Relaxed structures: amorphous Hf73Y13Al9Si5 oxynitride with 6% N

A learned potential made each cell by melting and quenching, and DFT then relaxed it at 0 K.

A cell of the glass, with its volume free (Al3Hf26N4O62Si2Y5), relaxed in r2SCAN+rVV10:
102
Lattice="10.925 0 0 0 10.925 0 0 0 10.925" pbc="T T T"
O 4.094 9.713 0.04
O 7.006 7.396 0.113
Hf 2.689 6.369 0.197
N 6.415 4.539 0.315
Hf 0.128 9.645 0.259
O 3.503 4.499 0.471
O 0.842 5.294 0.457
Hf 3.369 0.71 0.61
O 1.634 10.717 0.883
O 7.687 1.82 1.046
Hf 5.255 8.319 1.008
N 7.014 9.598 1.07
O 9.116 5.668 1.303
Al 2.158 3.58 1.477
Hf 8.07 3.937 1.47
O 3.477 7.362 1.809
Y 8.351 7.697 1.945
O 4.928 0.465 2.005
O 10.063 9.297 2.018
O 3.096 2.193 2.109
Hf 6.956 0.349 2.188
O 0.555 3.37 2.255
Y 4.868 5.114 2.301
Hf 10.835 5.376 2.441
O 2.513 4.895 2.694
O 6.161 7.245 2.659
O 6.744 4.335 2.959
O 0.869 7.149 3.08
O 9.252 3.884 3.241
Hf 4.331 1.713 3.643
Al 9.916 10.161 3.597
O 10.517 0.864 3.668
O 9.344 6.714 3.66
O 8.135 10.477 3.683
Hf 2.668 7.705 3.79
O 4.326 8.986 3.777
O 6.32 1.443 3.907
Hf 10.764 2.734 4.072
O 4.135 6.258 4.129
O 4.366 3.572 4.335
Al 5.401 7.591 4.286
O 0.399 4.922 4.423
Y 7.874 5.285 4.566
Hf 2.48 4.669 4.715
O 10.4 9.126 4.961
O 1.681 2.802 5.113
Hf 10.718 7.014 5.144
O 2.048 9.179 5.125
O 3.494 0.848 5.183
O 6.686 7.028 5.372
Hf 7.15 0.392 5.471
O 1.912 6.564 5.524
N 6.041 9.751 5.784
Hf 3.92 9.857 5.826
O 9.735 2.88 5.951
O 9.456 5.802 6.133
O 4.23 7.821 6.05
O 7.345 4.155 6.335
Y 5.32 3.567 6.614
O 3.334 4.613 6.597
O 6.005 1.516 6.677
Hf 0.714 9.681 6.692
O 8.639 0.513 6.782
N 0.322 0.759 6.763
Hf 2.114 1.732 6.811
Si 9.829 1.576 6.956
Hf 6.131 8.118 7.02
O 10.637 7.895 7.127
O 2.551 10.575 7.236
Hf 3.275 6.47 7.299
Hf 8.985 4.445 7.452
O 3.843 2.31 7.81
O 5.212 6.472 7.888
O 2.114 7.941 7.997
O 4.622 9.48 8.075
O 1.389 3.079 8.293
O 9.587 2.435 8.411
Y 5.315 0.718 8.601
O 7.289 8.036 8.62
O 10.593 5.402 8.718
O 7.868 5.228 8.812
O 5.103 4.274 9.015
Hf 0.228 7.395 8.97
O 0.669 9.683 8.978
O 2.533 5.537 9.135
Hf 2.831 9.542 9.214
O 6.872 2.474 9.317
Hf 3.138 3.508 9.343
O 7.247 10.893 9.354
O 3.085 0.572 9.534
Hf 6.331 6.111 9.613
Hf 0.191 3.867 9.93
Hf 8.507 1.521 10.044
Hf 7.941 9.201 10.14
Si 5.844 3.369 10.202
O 9.75 8.12 10.303
O 4.665 2.245 10.525
O 4.542 7.034 10.476
O 9.503 10.776 10.549
O 1.558 8.022 10.584
O 1.77 2.821 10.78
O 9.5 3.197 10.86

A cell of the glass, with its volume free (Al3Hf26N4O62Si2Y5), relaxed in r2SCAN+rVV10:
102
Lattice="10.8587 0 0 0 10.8587 0 0 0 10.8587" pbc="T T T"
N 0.978 3.603 0.044
O 9.353 1.19 0.119
Hf 4.891 3.824 0.142
O 6.984 10.52 0.104
O 8.655 6.885 0.25
O 2.287 7.229 0.333
O 2.816 9.7 0.325
Hf 5.09 9.846 0.306
O 5.286 7.939 0.353
O 1.077 0.878 0.59
O 6.255 2.429 0.656
O 6.351 5.301 0.745
Hf 9.986 3.175 0.83
O 10.433 8.95 0.909
Hf 1.443 5.588 1.122
Hf 8.723 10.219 1.147
N 3.708 5.256 1.268
Hf 2.275 2.3 1.386
O 10.237 5.006 1.724
Hf 5.177 6.596 1.772
Hf 1.171 10.174 1.924
O 4.219 2.839 2.179
O 4.994 10.596 2.188
O 7.914 8.661 2.301
Y 9.485 7.093 2.424
O 7.71 0.49 2.535
Hf 5.959 1.619 2.458
O 1.714 3.985 2.596
O 10.228 10.819 2.588
O 2.468 0.7 2.687
O 10.185 2.723 2.835
O 0.774 6.558 2.856
O 2.214 9.059 3.246
O 7.281 2.829 3.316
Hf 3.662 4.548 3.325
O 5.151 8.17 3.347
N 5.573 5.381 3.735
Hf 9.182 1.275 3.794
Hf -0.001 4.583 3.789
O 3.124 6.417 3.905
Hf 3.869 10.138 3.938
O 8.943 5.306 3.951
Hf 6.97 9.031 4.044
O 10.275 8.317 4.219
O 5.092 1.235 4.283
Hf 7.222 4.405 4.528
Hf 1.447 7.676 4.612
O 8.246 10.42 4.836
O 2.845 3.587 4.874
Hf 4.739 6.926 5.112
O 7.1 7.501 5.221
O 2.844 0.407 5.316
O 10.507 0.515 5.256
O 0.878 5.812 5.326
O 5.584 9.877 5.312
O 8.438 2.399 5.433
Al 9.929 9.59 5.429
O 0.156 3.345 5.46
O 3.395 8.473 5.509
Hf 3.906 2.157 5.745
Y 6.751 0.99 5.999
O 5.757 3.193 6.054
O 0.827 9.239 6.097
O 7.393 5.179 6.404
O 3.549 5.588 6.393
Hf 1.29 0.264 6.535
Hf 1.741 4.344 6.565
O 8.987 9.105 6.877
Hf 9.756 2.66 6.962
O 4.83 0.833 7.106
O 5.327 7.166 7.144
N 2.645 2.551 7.33
Hf 7.61 7.043 7.268
Y 4.709 9.424 7.475
O 10.639 1.108 7.809
O 7.716 0.388 7.924
Hf 6.394 4.079 7.859
O 10.832 4.051 7.906
O 8.045 2.99 8.045
O 9.353 6.969 8.211
O 6.889 8.789 8.243
Si 8.217 9.736 8.156
Hf 3.795 6.261 8.26
O 2.208 0.046 8.352
O 2.058 5.303 8.432
Hf 3.723 1.47 8.758
O 7.152 5.73 8.869
O 3.406 8.153 8.941
O 5.561 2.594 9.038
O 4.776 4.886 9.203
Al 0.734 4.595 9.364
O 4.722 10.619 9.394
O 0.931 8.777 9.49
O 9.176 9.641 9.496
Y 0.274 0.076 9.635
Y 7.462 1.66 9.843
Hf 10.061 7.657 9.868
Si 2.372 8.468 10.194
O 0.275 6.028 10.261
Al 7.756 5.499 10.522
O 3.448 2.344 10.602
O 8.52 3.894 10.584

A cell of the glass, with its volume free (Al4Hf26N4O60SiY4), relaxed in r2SCAN+rVV10:
99
Lattice="10.8115 0 0 0 10.8115 0 0 0 10.8115" pbc="T T T"
Hf 7.222 1.294 0.023
O 3.098 3.053 0.457
O 9.757 7.056 0.569
Y 7.088 7.942 0.61
O 9.079 4.617 1.241
O 2.815 6.649 1.172
O 5.293 9.003 1.172
O 10.555 0.161 1.254
Hf 7.009 4.674 1.277
O 6.347 2.693 1.529
N 3.491 0.024 1.602
Hf 4.412 1.839 1.637
Hf 2.882 4.564 1.799
O 4.892 4.784 1.861
O 7.707 0.683 1.965
Si 9.891 7.706 2.048
O 8.715 8.864 1.956
Hf 1.561 10.241 2.003
O 6.775 6.476 2.18
O 0.594 8.279 2.23
Al 9.127 10.54 2.238
O 1.169 5.32 2.843
O 3.151 2.937 3.008
Hf 2.313 7.169 3.035
Hf 4.608 9.6 3.055
O 9.256 2.406 3.303
O 2.578 9.111 3.288
Hf 7.189 2.163 3.353
Y 9.868 4.643 3.385
O 9.502 6.895 3.373
O 4.395 7.581 3.44
O 1.637 0.888 3.45
O 7.234 4.233 3.519
N 5.245 1.222 3.583
Hf 5.393 5.862 3.644
O 3.312 5.442 3.784
O 9.731 10.507 3.889
O 6.445 9.487 4.124
Hf 10.71 1.472 4.273
O 0.663 3.36 4.458
Hf 3.324 1.692 4.633
Al 2 4.487 4.642
O 6.828 6.612 4.943
O 3.893 10.428 4.899
Y 8.296 8.242 4.97
O 7.187 1.906 5.391
O 5.331 4.463 5.355
O 9.218 5.116 5.395
Hf 5.977 0.058 5.482
O 3.042 3.465 5.726
Hf 7.281 4.823 5.744
O 1.483 5.784 5.733
O 1.934 0.965 6.054
O 10.097 1.694 6.153
O 10.006 7.732 6.27
O 2.149 8.547 6.318
O 7.828 10.52 6.505
O 4.644 1.218 6.577
Al 2.373 6.864 6.762
O 5.071 9.306 6.813
Hf 3.135 10.225 6.822
O 4.034 6.427 6.975
Hf 8.312 1.68 7.096
Hf 4.252 4.349 7.148
Y 10.448 5.361 7.154
O 8.248 3.689 7.299
O 7.495 8.146 7.265
O 6.461 5.737 7.502
Hf 0.35 8.575 7.535
Hf 0.727 1.593 7.583
O 0.701 3.594 7.949
Hf 5.631 7.698 7.852
O 1.17 10.4 8.038
O 3.192 2.634 8.29
O 5.672 3.435 8.26
N 1.235 6.919 8.284
O 9.691 0.896 8.438
Hf 7.965 9.748 8.459
O 6.977 0.953 8.581
Hf 4.895 1.551 8.621
O 3.74 10.668 8.715
Hf 7.415 4.63 8.952
O 9.835 9.048 8.962
O 3.268 5.053 9.125
O 9.34 5.328 9.171
O 3.956 7.964 9.448
O 6.435 8.839 9.44
Hf 1.919 3.446 9.637
O 0.955 1.639 9.747
Hf 2.504 6.682 9.889
Hf 10.726 10.676 10.024
O 7.607 3.185 10.293
O 6.792 5.87 10.429
O 8.503 10.559 10.428
N 5.22 0.941 10.627
Hf 4.021 9.89 10.595
O 1.015 5 10.71
O 1.749 9.706 10.745
Al 10.048 5.427 10.791

A cell of the glass, with its volume free (Al3Hf26N4O62Si2Y5), relaxed in r2SCAN+rVV10:
102
Lattice="10.7774 0 0 0 10.7774 0 0 0 10.7774" pbc="T T T"
O 5.317 5.891 0.084
Hf 9.492 3.946 0.153
Hf 0.702 6.648 0.424
O 1.549 0.805 0.61
O 8.714 9.979 0.681
O 7.612 4.37 0.816
O 4.875 2.845 1.053
O 6.997 8.008 1.061
O 9.954 2.335 1.239
Y 3.634 4.657 1.232
O 10.146 7.891 1.302
Hf 2.666 10.009 1.321
O 4.199 8.326 1.409
O 6.591 0.809 1.536
O 4.29 0.315 1.636
O 10.524 5.148 1.556
Hf 6.9 6.045 1.671
Hf 5.891 9.59 1.848
O 2.05 6.115 2.281
O 5.16 5.893 2.722
Hf 9.09 9.083 2.664
O 1.894 9.096 2.787
Hf 5.364 1.983 2.859
O 8.301 6.686 2.916
O 10.224 10.683 2.853
Hf 10.627 1.881 3.008
Al 0.73 5.23 3.017
O 7.303 9.599 3.331
O 3.834 3.545 3.539
O 6.43 3.706 3.471
Y 3.503 7.557 3.545
O 1.654 1.096 3.606
O 4.886 9.291 3.643
O 1.053 3.622 3.661
Al 5.005 4.797 4.144
N 9.338 2.736 4.199
O 4.265 1.085 4.377
O 6.74 1.264 4.39
O 0.06 5.888 4.551
O 9.755 8.512 4.557
Y 0.952 9.988 4.649
Hf 2.637 2.32 4.773
Hf 8.563 6.724 4.875
Hf 7.548 3.016 5.039
Hf 5.772 10.395 5.054
O 4.087 5.99 5.156
O 6.72 7.028 5.298
N 2.234 8.211 5.309
Hf 10.402 3.959 5.459
O 8.506 4.848 5.546
O 5.764 4.365 5.749
O 10.125 0.245 5.856
O 1.178 2.941 6.146
O 1.978 0.633 6.22
Hf 0.718 7.085 6.223
O 7.21 9.733 6.345
O 4.753 8.361 6.355
O 3.91 2.604 6.671
Hf 5.518 6.436 6.694
O 9.345 7.295 6.747
Si 3.153 8.248 6.73
O 9.372 2.676 6.894
Hf 9.123 9.551 6.862
O 5.05 0.129 6.985
O 6.645 2.554 7.012
Si 5.256 3.431 6.994
O 0.358 8.961 6.955
O 0.135 5.273 7.227
Hf 0.19 1.389 7.357
Hf 3.297 0.794 7.682
N 2.305 7.059 7.695
O 7.2 5.875 7.824
O 3.069 9.502 7.86
O 4.915 4.564 8.142
O 9.247 0.326 8.215
Hf 6.074 9.536 8.276
Hf 9.269 6.013 8.376
Hf 8.083 2.082 8.456
O 1.805 2.343 8.508
O 5.297 7.537 8.612
O 7.953 8.795 8.634
Y 1.921 4.724 8.694
Hf 1.249 8.821 8.777
O 0.911 0.023 8.894
O 8.501 4.16 9.026
O 6.804 0.517 9.092
Hf 6.604 4.893 9.536
N 10.451 7.667 9.452
O 9.85 2.31 9.579
O 3.756 1.171 9.664
O 6.474 2.863 9.661
O 0.027 5.176 9.845
Al 2.25 1.955 10.212
O 8.119 6.323 10.222
O 5.248 9.619 10.219
Hf 4.175 7.619 10.286
O 2.66 6.164 10.406
Hf 8.658 8.258 10.446
Hf 5.573 1.261 10.609
O 2.224 8.68 10.578
Y 10.222 0.524 10.67
O 2.272 3.599 10.722

A cell of the glass, with its volume free (Al3Hf26N4O62Si2Y5), relaxed in r2SCAN+rVV10:
102
Lattice="10.8302 0 0 0 10.8302 0 0 0 10.8302" pbc="T T T"
O 7.741 1.676 0.123
Hf 9.468 0.561 0.212
O 7.898 4.38 0.242
Hf 2.944 6.724 0.335
O 7.711 6.969 0.352
O 1.675 2.84 0.536
O 6.056 9.665 0.625
Hf 1.927 0.896 0.667
N 5.559 3.101 0.658
O 3.826 0.53 1.096
Hf 7.841 8.736 1.116
Hf 9.158 5.541 1.197
Y 5.934 1.119 1.543
O 3.401 5.109 1.465
Hf 0.421 8.765 1.626
O 10.593 1.352 1.702
O 9.472 9.913 1.77
O 4.356 7.739 1.865
Al 4.797 3.99 2.023
O 9.589 7.457 2
O 10.581 4.57 2.245
O 1.653 7.176 2.22
Hf 3.704 9.608 2.172
O 1.798 10.186 2.182
Y 1.814 3.986 2.494
O 7.573 0.376 2.841
O 5.587 5.406 2.822
O 3.665 2.79 2.976
O 7.311 8.459 3.037
O 8.309 5.086 3.054
O 4.933 0.035 3.407
Hf 9.7 0.612 3.411
O 6.039 3 3.622
Hf 4.452 6.827 3.689
Al 9.807 4.353 3.896
O 0.13 8.75 3.865
Hf 9.043 7.855 4.021
O 3.055 8.578 3.991
O 9.078 2.388 4.071
Hf 1.332 7.083 4.228
O 2.831 5.78 4.319
Hf 6.783 10.024 4.336
Hf 6.776 4.797 4.409
Hf 4.633 1.805 4.526
O 0.628 3.743 4.463
O 10.33 6.197 4.586
O 8.859 9.893 4.64
O 5.361 8.485 4.823
N 0.375 0.57 4.909
O 7.728 6.804 5.113
O 5.349 5.929 5.319
O 6.577 0.994 5.391
O 8.719 4.399 5.457
O 2.979 2.128 5.65
Hf 0.884 2.361 5.798
Hf 8.143 2.433 5.902
Hf 3.433 9.095 5.934
O 1.596 8.085 5.979
Hf 0.151 9.682 5.975
O 4.32 0.081 6.055
O 6.406 3.512 6.131
O 9.562 8.087 6.306
Hf 6.226 7.375 6.53
Hf 9.276 6.047 6.624
O 7.048 9.382 6.574
N 9.98 2.516 6.943
O 4.275 7.714 7.053
O 1.992 10.242 7.192
Hf 6.123 0.283 7.328
O 0.349 5.594 7.439
O 7.333 5.877 7.352
O 9.874 10.597 7.472
Y 2.982 5.915 7.613
Hf 3.132 1.169 7.662
Al 5.707 3.585 7.744
N 7.801 1.219 7.805
O 4.938 2.001 7.822
O 1.826 2.7 7.758
Si 9.474 1.306 7.976
O 4.805 5.006 8.084
Hf 8.73 8.881 8.245
O 9.116 6.914 8.623
O 10.783 8.708 8.595
O 4.678 10.265 8.567
O 2.285 7.657 8.681
O 6.665 8.13 8.702
O 6.857 3.577 9.061
Hf 0.296 6.705 9.165
Hf 1.682 9.458 9.275
O 2.339 0.65 9.513
O 10.17 1.595 9.457
Y 0.77 3.557 9.514
Y 6.709 5.889 9.51
O 2.079 5.405 9.685
Hf 5.089 8.841 9.897
O 4.704 6.868 10.137
O 8.59 9.712 10.14
O 10.359 5.254 10.379
Si 6.972 3.132 10.635
O 0.969 7.743 10.807
O 3.203 9.01 10.82
O 0.501 10.278 10.82

A cell of the glass, with its volume free (Al3Hf25N3O60Si2Y4), relaxed in r2SCAN+rVV10:
97
Lattice="10.5471 0 0 0 10.5471 0 0 0 10.5471" pbc="T T T"
O 8.537 6.817 0.048
Hf 2.879 6.808 0.438
O 0.294 7.993 0.363
O 4.902 10.145 0.536
O 3.917 2.042 0.626
N 9.559 3.965 0.592
O 4.755 7.577 0.636
Si 10.492 2.553 0.692
O 1.537 2.924 0.746
Hf 6.461 6.291 0.798
O 7.052 4.348 0.926
O 1.881 0.302 0.969
Al 1.463 9.146 1.229
O 8.532 10.122 1.152
O 1.434 5.658 1.401
Y 5.797 1.429 1.546
Hf 9.015 8.122 1.677
O 6.924 7.948 1.84
O 2.739 8.184 2.089
Hf 2.615 1.808 2.228
O 9.98 1.997 2.218
Hf 4.786 8.898 2.239
O 5.288 5.756 2.351
Hf 8.526 3.867 2.459
O 9.072 6.21 2.523
O 0.165 9.291 2.456
O 3.908 0.118 2.872
Hf 8.579 0.483 3.005
N 7.41 2.214 3.017
O 6.413 10.229 3.005
O 1.853 3.338 3.42
Hf 1.343 5.351 3.419
O 8.672 9.009 3.736
O 1.673 0.885 3.839
O 4.165 2.38 3.799
O 10.029 4.21 3.867
O 7.41 4.71 4.02
O 3.188 5.456 4.085
O 5.024 8.017 4.058
Hf 5.627 5.92 4.245
O 0.358 6.991 4.308
Hf 0.561 9.167 4.42
Hf 8.996 6.081 4.546
O 9.892 0.649 4.592
Hf 0.544 2.381 4.738
Hf 6.797 9.044 4.676
Hf 3.658 0.6 4.843
O 7.297 7.083 4.814
Hf 6.575 2.654 4.888
O 2.455 9.396 5.065
O 7.43 0.596 5.282
Hf 3.326 3.837 5.359
O 5.311 4.181 5.37
O 1.284 4.333 5.613
O 4.941 9.743 5.809
O 2.437 1.975 5.947
O 4.582 6.393 5.966
O 5.153 1.679 6.107
Hf 3.622 8.052 6.107
O 7.892 3.212 6.228
O 10.249 9.077 6.182
O 9.493 5.241 6.422
Hf 9.153 0.171 6.582
O 7.395 9.151 6.684
O 0.052 1.686 6.757
O 1.895 7.265 6.809
Si 8.164 4.524 7.139
O 7.086 5.738 7.125
Hf 6.121 0.272 7.199
Hf 0.966 5.468 7.327
Al 1.634 1.494 7.508
O 3.106 4.493 7.486
O 7.832 1.049 7.928
Y 4.992 5.71 7.96
O 4.299 7.924 7.98
O 1.936 10.459 8.159
Y 8.094 7.649 8.301
O 10.089 6.74 8.398
Y 0.987 8.525 8.504
O 9.557 9.675 8.515
O 4.714 0.024 8.579
O 8.21 4.119 8.681
O 2.695 2.132 8.768
N 0.652 4.283 8.944
O 7.041 9.41 9.32
O 1.822 6.415 9.366
O 6.245 6.888 9.368
Hf 2.504 3.922 9.575
Hf 5.204 8.746 9.564
Hf 8.49 0.318 9.779
Hf 3.162 0.447 9.885
O 10.117 1.476 10.101
O 2.701 8.853 10.112
Al 7.986 3.482 10.23
O 4.012 5.238 10.152
Hf 10.418 5.809 10.259
O 7.289 1.875 10.472
